Relaxed structures from a DFT study of Ag on Al's site in InAl3P4 (P-43m)

They can include metastable forms and reference structures, such as a clean host or a free molecule. Learned potentials proposed many of the starting structures, and made any amorphous part.

A periodic cell (1 Ag, 17 Al, 6 In and 24 P atoms, charge +1, atomic moments summing to 0.6 μB), relaxed in r2SCAN:
48
Lattice="-5.5794 -5.5794 5.5794 -5.5794 5.5794 5.5794 -5.5794 0 -11.1589" pbc="T T T"
P -7.043 -1.411 -9.669
P -9.697 -1.459 -7.017
P -7.197 1.504 -6.969
Al -8.263 -2.76 -5.642
In -5.542 0.083 -5.635
In -11.19 -5.494 -5.521
In -11.168 -0.068 -5.531
Al -8.47 2.825 -5.507
P -9.54 -4.075 -4.178
P -6.98 -1.42 -4.165
P -9.746 1.425 -4.086
Ag -11.16 -2.882 -2.786
Al -8.327 -0.002 -2.822
Al -2.788 -0.01 -2.785
Al -11.158 2.814 -2.785
Al -5.584 2.782 -2.801
P -4.11 -1.464 -1.451
P -12.569 1.425 -1.484
P -7.042 1.46 -1.465
P -9.689 4.166 -1.484
P -6.973 -4.116 -1.445
P -9.575 -1.494 -1.432
Al -8.284 -2.823 0.04
In -11.143 -0.064 -0.042
In -5.596 -0.012 -0.018
Al -8.373 2.807 -0.018
P -12.614 -1.456 1.447
P -9.685 1.432 1.423
P -9.682 -4.111 1.459
P -7.013 -1.447 1.481
P -4.185 1.46 1.455
P -7.04 4.121 1.461
Al -5.575 -2.794 2.808
Al -13.878 0.028 2.806
Al -8.369 -0.007 2.795
Al -2.853 0.027 2.78
Al -11.124 2.793 2.766
Al -5.614 2.792 2.824
P -7.052 -4.11 4.128
P -9.722 -1.456 4.106
P -7.049 1.429 4.17
P -4.178 4.158 4.173
Al -8.45 -2.826 5.549
In -11.136 -0.011 5.599
Al -8.362 2.804 5.611
P -7.163 -1.495 7.023
P -9.696 1.46 7.056
Al -8.409 -0.002 8.409

A periodic cell (1 Ag, 17 Al, 6 In and 24 P atoms, charge +3, atomic moments summing to 0.5 μB), relaxed in r2SCAN:
48
Lattice="-5.5794 -5.5794 5.5794 -5.5794 5.5794 5.5794 -5.5794 0 -11.1589" pbc="T T T"
P -7.057 -1.435 -9.675
P -9.726 -1.476 -7.001
P -7.211 1.48 -7.034
In -5.509 0.085 -5.668
Al -8.277 -2.743 -5.624
In -11.227 -5.493 -5.496
In -11.172 -0.071 -5.518
Al -8.464 2.835 -5.533
P -6.972 -1.403 -4.185
P -9.54 -4.089 -4.112
P -9.743 1.437 -4.106
Al -8.29 0.038 -2.861
Ag -11.165 -2.818 -2.784
Al -2.788 -0.012 -2.792
Al -11.163 2.81 -2.788
P -6.96 -4.122 -1.465
P -9.538 -1.485 -1.49
P -4.106 -1.467 -1.468
P -12.583 1.438 -1.47
P -7.029 1.48 -1.472
P -9.682 4.143 -1.487
In -11.146 -0.069 -0.065
Al -8.268 -2.846 0.026
In -5.605 -0.035 -0.045
Al -8.364 2.799 -0.015
P -9.676 -4.109 1.441
P -12.594 -1.473 1.422
P -9.673 1.419 1.413
P -7.019 -1.448 1.468
P -4.203 1.456 1.467
P -7.045 4.116 1.467
Al -11.121 2.79 2.738
Al -11.142 -2.802 2.767
Al -5.6 -2.801 2.809
Al -13.85 -0.029 2.823
Al -8.371 -0.026 2.791
Al -2.888 -0.031 2.754
Al -5.629 2.79 2.842
P -7.064 -4.106 4.14
P -9.721 -1.455 4.108
P -7.066 1.414 4.173
P -4.191 4.172 4.185
Al -8.472 -2.844 5.553
In -11.133 -0.031 5.612
Al -8.375 2.792 5.598
P -7.204 -1.482 7.069
P -9.715 1.478 7.054
Al -8.451 0.035 8.438

A periodic cell (1 Ag, 35 Al, 12 In and 48 P atoms, charge -2), relaxed in r2SCAN:
96
Lattice="5.5794 11.1589 5.5794 5.5794 5.5794 -11.1589 -5.5794 11.1589 -5.5794" pbc="T T T"
Al 0 13.965 -13.948
Al 2.799 22.304 -13.907
P 4.111 12.621 -12.623
P 1.452 15.298 -12.616
P 4.114 18.19 -12.622
In 0.012 11.162 -11.163
Al 2.778 13.952 -11.173
In -0.052 16.765 -11.194
Al 2.79 19.564 -11.168
In 5.567 22.325 -11.159
Al 2.791 8.402 -11.147
In 5.533 11.13 -11.134
Al -2.791 13.943 -11.149
P 4.051 9.732 -9.739
P 1.449 12.634 -9.709
P -1.459 15.272 -9.693
P 4.13 15.274 -9.71
P 1.456 18.188 -9.721
P 7.038 18.179 -9.689
P 4.139 20.86 -9.687
P 7.034 23.77 -9.698
Al 0.017 8.356 -8.372
Ag 5.581 8.361 -8.371
Al -2.774 11.146 -8.372
Al 2.784 11.14 -8.412
Al -0.002 13.944 -8.389
Al 5.58 13.925 -8.372
Al 2.778 16.729 -8.388
Al 5.58 19.531 -8.369
Al 2.788 22.315 -8.37
Al 8.368 22.309 -8.367
Al 2.778 5.563 -8.32
P -1.431 12.611 -7.067
P 4.121 18.18 -7.051
P 7.02 20.854 -7.051
P 4.032 6.995 -7.007
P 1.457 9.693 -7.032
P 7.112 9.737 -6.999
P 4.118 12.595 -7.045
P 1.455 15.272 -7.043
P 7.03 15.272 -7.033
P 9.697 18.184 -7.02
P 1.448 20.854 -7.036
P 4.121 23.775 -7.039
In 0.007 5.583 -5.567
Al 2.78 8.314 -5.582
In -0.003 11.148 -5.592
In 5.623 11.132 -5.609
In -5.531 11.18 -5.553
Al -2.78 13.893 -5.574
Al 2.793 13.927 -5.593
Al 8.38 13.953 -5.564
In -0.002 16.727 -5.581
In 5.584 16.739 -5.571
Al 2.798 19.518 -5.591
P -4.038 12.569 -4.159
P 1.447 7.02 -4.082
P -1.427 9.67 -4.131
P 4.125 9.693 -4.145
P 1.46 12.604 -4.122
P 7.033 12.624 -4.109
P -1.451 15.278 -4.129
P 4.118 15.266 -4.128
P 9.706 15.298 -4.123
P 1.466 18.188 -4.131
P 7.043 18.18 -4.122
P 4.134 20.849 -4.135
Al -0.001 2.778 -2.765
Al 2.778 5.549 -2.776
Al -0.008 8.344 -2.782
Al 5.578 8.358 -2.811
Al -2.782 11.147 -2.838
Al 2.789 11.127 -2.801
Al -0.01 13.937 -2.793
Al 5.569 13.931 -2.782
Al 2.789 16.724 -2.791
Al 0.023 19.53 -2.79
P 4.122 7.029 -1.463
P 1.45 9.688 -1.452
P 4.098 12.605 -1.463
P 1.449 15.275 -1.452
P -1.439 18.225 -1.464
P 4.121 18.186 -1.464
P 1.471 20.85 -1.471
P 1.453 4.108 -1.43
P 6.999 15.247 -1.439
Al 2.782 8.348 0.005
In -0.007 11.165 -0.011
In 5.575 11.162 -0.004
Al 2.781 13.94 0.01
Al 2.793 19.52 -0.001
P 4.131 9.69 1.45
P 1.46 7.014 1.459
P 7.034 12.604 1.463
P 4.127 15.27 1.457
Al 2.803 11.146 2.803

A periodic cell (36 Al, 12 In and 48 P atoms), relaxed in r2SCAN:
96
Lattice="5.5794 11.1589 5.5794 5.5794 5.5794 -11.1589 -5.5794 11.1589 -5.5794" pbc="T T T"
Al 0.001 13.948 -13.949
P 1.453 15.282 -12.611
Al 2.79 8.368 -11.157
In -0.001 11.166 -11.16
Al 2.79 13.947 -11.157
In -0.001 16.745 -11.16
Al 2.79 19.527 -11.157
P 4.127 9.703 -9.706
P 1.46 12.615 -9.698
P -1.451 15.282 -9.707
P 4.127 15.283 -9.706
P 1.46 18.194 -9.698
P 4.127 20.862 -9.706
Al 0.001 8.368 -8.369
Al 5.581 8.369 -8.369
Al 2.789 11.151 -8.368
Al 0.001 13.948 -8.369
Al 5.581 13.948 -8.369
Al 2.789 16.731 -8.368
Al 5.581 19.528 -8.369
Al 2.789 22.31 -8.368
P 4.117 7.039 -7.042
P 1.452 9.702 -7.031
P 7.033 9.702 -7.031
P -1.463 12.618 -7.041
P 4.117 12.618 -7.042
P 1.452 15.281 -7.031
P 7.033 15.282 -7.031
P 4.117 18.198 -7.042
P 1.452 20.861 -7.031
P 7.033 20.861 -7.031
P 4.117 23.777 -7.042
Al 2.789 2.789 -5.578
In -0.001 5.587 -5.58
Al -2.79 8.369 -5.578
Al 2.79 8.368 -5.578
In -0.001 11.166 -5.58
In 5.579 11.166 -5.581
Al -2.79 13.948 -5.578
Al 2.789 13.948 -5.578
Al 8.369 13.947 -5.578
In -0.001 16.745 -5.58
In 5.579 16.745 -5.581
Al 2.789 19.527 -5.578
P 1.461 7.035 -4.119
P -1.451 9.703 -4.127
P 4.128 9.702 -4.128
P -4.118 12.614 -4.118
P 1.461 12.615 -4.119
P 7.039 12.615 -4.119
P -1.451 15.282 -4.127
P 4.128 15.282 -4.128
P 9.707 15.283 -4.127
P 1.461 18.194 -4.119
P 7.039 18.194 -4.119
P 4.128 20.861 -4.128
Al 0.001 2.789 -2.79
Al 2.791 5.572 -2.79
Al 0.001 8.368 -2.79
Al 5.58 8.368 -2.79
Al -2.789 11.151 -2.789
Al 2.791 11.151 -2.79
Al 0.001 13.948 -2.79
Al 5.58 13.948 -2.79
Al -2.789 16.73 -2.789
Al 2.791 16.731 -2.79
Al 8.369 16.731 -2.789
Al 0.001 19.527 -2.79
Al 2.791 22.31 -2.79
P 1.454 4.123 -1.453
P -1.463 7.039 -1.462
P 4.117 7.039 -1.462
P 1.453 9.703 -1.453
P -1.463 12.618 -1.462
P 4.117 12.618 -1.462
P 1.454 15.282 -1.452
P 7.032 15.281 -1.452
P -1.463 18.197 -1.462
P 4.117 18.198 -1.462
P 1.454 20.862 -1.452
In 0 0.007 -0.001
In 0 5.586 -0.001
Al 2.789 8.369 0.002
In 0 11.166 -0.001
In 5.579 11.166 -0.001
Al 2.789 13.948 0.002
In 0 16.745 -0.001
P 1.461 7.035 1.461
P 4.128 9.703 1.452
P 1.461 12.614 1.461
P 7.04 12.615 1.46
P 4.128 15.282 1.452
P 1.461 18.194 1.461
Al 2.79 11.151 2.79
Al 2.79 16.73 2.79
P 4.117 12.618 4.117

A periodic cell (1 Ag, 35 Al, 12 In and 48 P atoms, atomic moments summing to 1.1 μB), relaxed in r2SCAN:
96
Lattice="5.5794 11.1589 5.5794 5.5794 5.5794 -11.1589 -5.5794 11.1589 -5.5794" pbc="T T T"
Al -0.003 13.96 -13.945
P 4.122 12.596 -12.597
P 1.455 15.294 -12.612
In -0.009 11.178 -11.164
Al 2.789 13.951 -11.161
In -0.011 16.787 -11.197
In 5.585 5.633 -11.116
In 5.574 11.123 -11.111
Al 2.841 19.527 -11.14
P 4.004 9.71 -9.724
P 1.436 12.643 -9.708
P -1.466 15.304 -9.719
P 4.137 15.279 -9.713
P 1.463 18.198 -9.713
P 4.149 20.872 -9.688
P 7.044 23.786 -9.687
Ag 5.584 8.383 -8.378
Al -2.788 11.17 -8.369
Al 2.749 11.171 -8.383
Al 5.585 13.938 -8.374
Al -0.004 13.977 -8.386
Al 2.795 16.733 -8.385
Al 8.375 16.732 -8.359
Al 5.58 19.527 -8.369
Al 2.789 22.315 -8.374
Al 8.364 22.31 -8.36
P -1.444 12.629 -7.056
P 4.12 12.603 -7.054
P 4.008 7.013 -7.025
P 1.43 9.714 -7.039
P 7.163 9.709 -7.008
P 1.462 15.288 -7.044
P 7.03 15.279 -7.033
P 4.11 18.2 -7.05
P 9.695 18.204 -7.025
P 1.452 20.866 -7.039
P 7.006 20.869 -7.046
P 4.106 23.79 -7.042
Al -2.788 8.376 -5.568
Al 2.751 8.382 -5.575
In 5.591 11.121 -5.633
In -0.008 11.172 -5.576
Al 2.791 13.938 -5.593
Al -2.748 13.963 -5.584
Al 8.371 13.952 -5.579
In 5.559 16.736 -5.594
In 0.022 16.756 -5.586
Al 2.792 19.537 -5.583
Al 8.321 19.534 -5.592
P 1.447 7.025 -4.112
P -1.429 9.685 -4.119
P 4.131 9.698 -4.146
P -3.999 12.59 -4.133
P 1.47 12.611 -4.124
P 7.031 12.602 -4.139
P -1.419 15.296 -4.128
P 4.115 15.275 -4.136
P 9.702 15.296 -4.123
P 1.471 18.208 -4.117
P 7.005 18.191 -4.133
P 4.122 20.875 -4.129
Al -0.002 2.793 -2.778
Al 2.785 5.579 -2.784
Al 0.005 8.35 -2.771
Al 5.584 8.371 -2.802
Al -2.742 11.142 -2.776
Al 2.794 11.14 -2.798
Al 0.021 13.949 -2.789
Al 5.561 13.93 -2.805
Al -2.74 16.745 -2.782
Al 2.791 16.732 -2.79
Al 8.319 16.722 -2.802
Al 5.564 19.53 -2.792
Al 0.022 19.551 -2.779
P 4.129 7.038 -1.466
P 1.47 9.685 -1.451
P -1.425 12.614 -1.45
P 4.109 12.61 -1.464
P 7 15.264 -1.46
P -1.43 18.223 -1.452
P 4.109 18.199 -1.457
P 1.455 4.123 -1.437
P 1.46 15.287 -1.447
P 1.464 20.892 -1.432
Al 2.802 8.358 0.007
In 0.027 11.155 0.003
In 5.577 11.165 -0.005
Al 2.791 13.946 0.005
Al 8.355 13.956 -0.001
In 5.565 16.741 0.001
In 0.009 16.753 0.008
P 1.472 7.02 1.467
P 4.134 9.704 1.461
P 1.468 12.615 1.469
P 7.029 12.62 1.46
P 4.122 15.281 1.461

A periodic cell (1 Ag, 35 Al, 12 In and 48 P atoms, charge -1, atomic moments summing to 0.6 μB), relaxed in r2SCAN:
96
Lattice="5.5794 11.1589 5.5794 5.5794 5.5794 -11.1589 -5.5794 11.1589 -5.5794" pbc="T T T"
Al 0 13.974 -13.947
Al 2.804 22.284 -13.93
P 4.106 12.623 -12.617
P 1.448 15.315 -12.615
In 0.007 11.174 -11.167
Al 2.776 13.957 -11.17
In -0.04 16.792 -11.19
In 5.578 22.33 -11.15
In 5.606 5.638 -11.127
In 5.539 11.126 -11.142
Al 2.83 19.528 -11.124
P 4.037 9.694 -9.767
P 1.459 12.626 -9.705
P 7.037 12.581 -9.697
P -1.457 15.289 -9.707
P 4.132 15.268 -9.707
P 1.464 18.184 -9.698
P 7.042 18.185 -9.693
P 4.15 20.867 -9.679
P 7.038 23.789 -9.697
Ag 5.585 8.367 -8.37
Al 2.784 11.124 -8.4
Al 5.584 13.922 -8.37
Al 0.005 13.953 -8.395
Al 2.792 16.721 -8.374
Al 0.004 19.52 -8.372
Al 5.581 19.523 -8.368
Al 2.794 22.319 -8.365
Al 8.363 22.319 -8.369
Al 2.778 5.599 -8.342
P -1.432 12.616 -7.077
P 7.011 20.865 -7.059
P 4.018 7.047 -6.981
P 1.445 9.696 -7.03
P 7.143 9.685 -6.973
P 4.122 12.585 -7.049
P 1.464 15.265 -7.04
P 7.033 15.269 -7.031
P 4.119 18.186 -7.044
P 9.691 18.193 -7.041
P 1.455 20.863 -7.034
P 4.119 23.791 -7.039
Al 2.785 2.797 -5.576
In 0.002 5.588 -5.571
Al -2.788 8.376 -5.581
In 5.607 11.113 -5.612
In -0.007 11.162 -5.591
Al -2.75 13.939 -5.613
Al 2.798 13.922 -5.587
Al 8.382 13.954 -5.566
In 0.014 16.734 -5.584
In 5.577 16.733 -5.578
Al 2.794 19.523 -5.585
Al 8.338 19.544 -5.603
Al 2.75 8.351 -5.547
P -4.011 12.627 -4.176
P 1.433 7.029 -4.08
P -1.444 9.699 -4.128
P 4.128 9.695 -4.127
P 1.464 12.601 -4.12
P 7.036 12.609 -4.124
P -1.431 15.276 -4.134
P 4.124 15.267 -4.128
P 9.707 15.314 -4.119
P 1.465 18.193 -4.121
P 7.026 18.192 -4.131
P 4.131 20.862 -4.141
Al -0.003 2.786 -2.785
Al 2.782 5.565 -2.784
Al -0.018 8.36 -2.777
Al 2.79 11.133 -2.789
Al -2.779 11.174 -2.81
Al 0.01 13.941 -2.788
Al 5.576 13.933 -2.788
Al 2.791 16.725 -2.79
Al 0.015 19.531 -2.781
Al 5.579 19.525 -2.794
Al 2.798 22.313 -2.8
P 4.124 7.027 -1.459
P -1.442 12.613 -1.451
P 4.108 12.607 -1.461
P 7.014 15.274 -1.454
P -1.449 18.205 -1.46
P 4.117 18.192 -1.461
P 1.458 20.877 -1.453
P 1.45 4.12 -1.449
P 1.455 9.682 -1.446
P 1.454 15.284 -1.445
Al 2.788 8.344 0.011
In 0.007 11.153 0.001
In 5.574 11.158 -0.001
Al 2.788 13.943 0.007
P 4.13 9.689 1.456
P 7.033 12.611 1.455
P 4.12 15.283 1.456
Al 2.795 11.141 2.794

A periodic cell (1 Ag, 35 Al, 12 In and 48 P atoms, charge +1, atomic moments summing to 0.5 μB), relaxed in r2SCAN:
96
Lattice="5.5794 11.1589 5.5794 5.5794 5.5794 -11.1589 -5.5794 11.1589 -5.5794" pbc="T T T"
Al -0.003 13.977 -13.949
P 4.119 12.607 -12.592
P 1.457 15.304 -12.613
In -0.015 11.192 -11.169
Al 2.788 13.965 -11.157
In -0.006 16.797 -11.195
In 5.563 5.661 -11.106
In 5.573 11.143 -11.119
Al 2.859 19.513 -11.122
P 4.015 9.715 -9.725
P 1.429 12.651 -9.707
P -1.467 15.32 -9.725
P 4.134 15.283 -9.701
P 1.465 18.2 -9.704
P 4.154 20.885 -9.684
P 7.039 23.797 -9.689
Ag 5.597 8.411 -8.365
Al -2.796 11.193 -8.37
Al 2.738 11.183 -8.376
Al 5.586 13.947 -8.37
Al -0.006 14 -8.383
Al 2.796 16.738 -8.374
Al 8.376 16.74 -8.361
Al 0.01 19.535 -8.373
Al 5.583 19.532 -8.367
Al 2.785 22.322 -8.373
P 4.124 12.605 -7.053
P 7.007 20.888 -7.05
P 4.109 23.803 -7.05
P 4.014 7.022 -7.028
P 1.427 9.717 -7.039
P 7.195 9.698 -7.014
P -1.448 12.64 -7.047
P 1.464 15.291 -7.035
P 7.033 15.29 -7.035
P 4.112 18.208 -7.044
P 9.692 18.223 -7.028
P 1.45 20.878 -7.036
Al 2.779 2.809 -5.589
Al -2.793 8.391 -5.562
Al 2.74 8.388 -5.571
In 5.572 11.109 -5.641
In -0.008 11.187 -5.577
Al 2.793 13.946 -5.587
Al -2.744 14.008 -5.59
Al 8.366 13.962 -5.586
In 5.559 16.743 -5.595
In 0.032 16.779 -5.586
Al 8.308 19.548 -5.595
Al 2.79 19.55 -5.583
P 7.032 12.594 -4.159
P 1.434 7.029 -4.118
P -1.431 9.701 -4.122
P 4.129 9.693 -4.142
P -3.995 12.625 -4.125
P 1.469 12.616 -4.126
P -1.404 15.311 -4.13
P 4.114 15.287 -4.134
P 9.696 15.308 -4.124
P 1.469 18.23 -4.109
P 6.998 18.205 -4.134
P 4.112 20.893 -4.128
Al -0.002 2.806 -2.785
Al -2.79 5.587 -2.788
Al 2.789 5.598 -2.788
Al 0.001 8.363 -2.766
Al 2.795 11.149 -2.797
Al -2.737 11.159 -2.757
Al 5.552 13.929 -2.816
Al 0.025 13.959 -2.786
Al 2.787 16.748 -2.789
Al 8.307 16.736 -2.808
Al -2.727 16.763 -2.798
Al 5.553 19.546 -2.796
Al 0.01 19.571 -2.776
P 4.128 7.049 -1.461
P 1.47 9.694 -1.453
P 4.111 12.613 -1.463
P 6.999 15.265 -1.474
P 4.108 18.215 -1.456
P 1.453 4.142 -1.447
P -1.407 12.615 -1.44
P 1.465 15.295 -1.448
P -1.428 18.231 -1.445
P 1.461 20.916 -1.42
Al 2.799 8.367 0.008
In 0.034 11.151 0.016
In 5.579 11.176 0.001
Al 2.792 13.951 0.003
In 5.561 16.746 -0.01
In 0.014 16.76 0.005
P 1.469 7.029 1.47
P 4.13 9.715 1.457
P 1.47 12.621 1.471
P 7.031 12.64 1.455
P 4.122 15.291 1.456
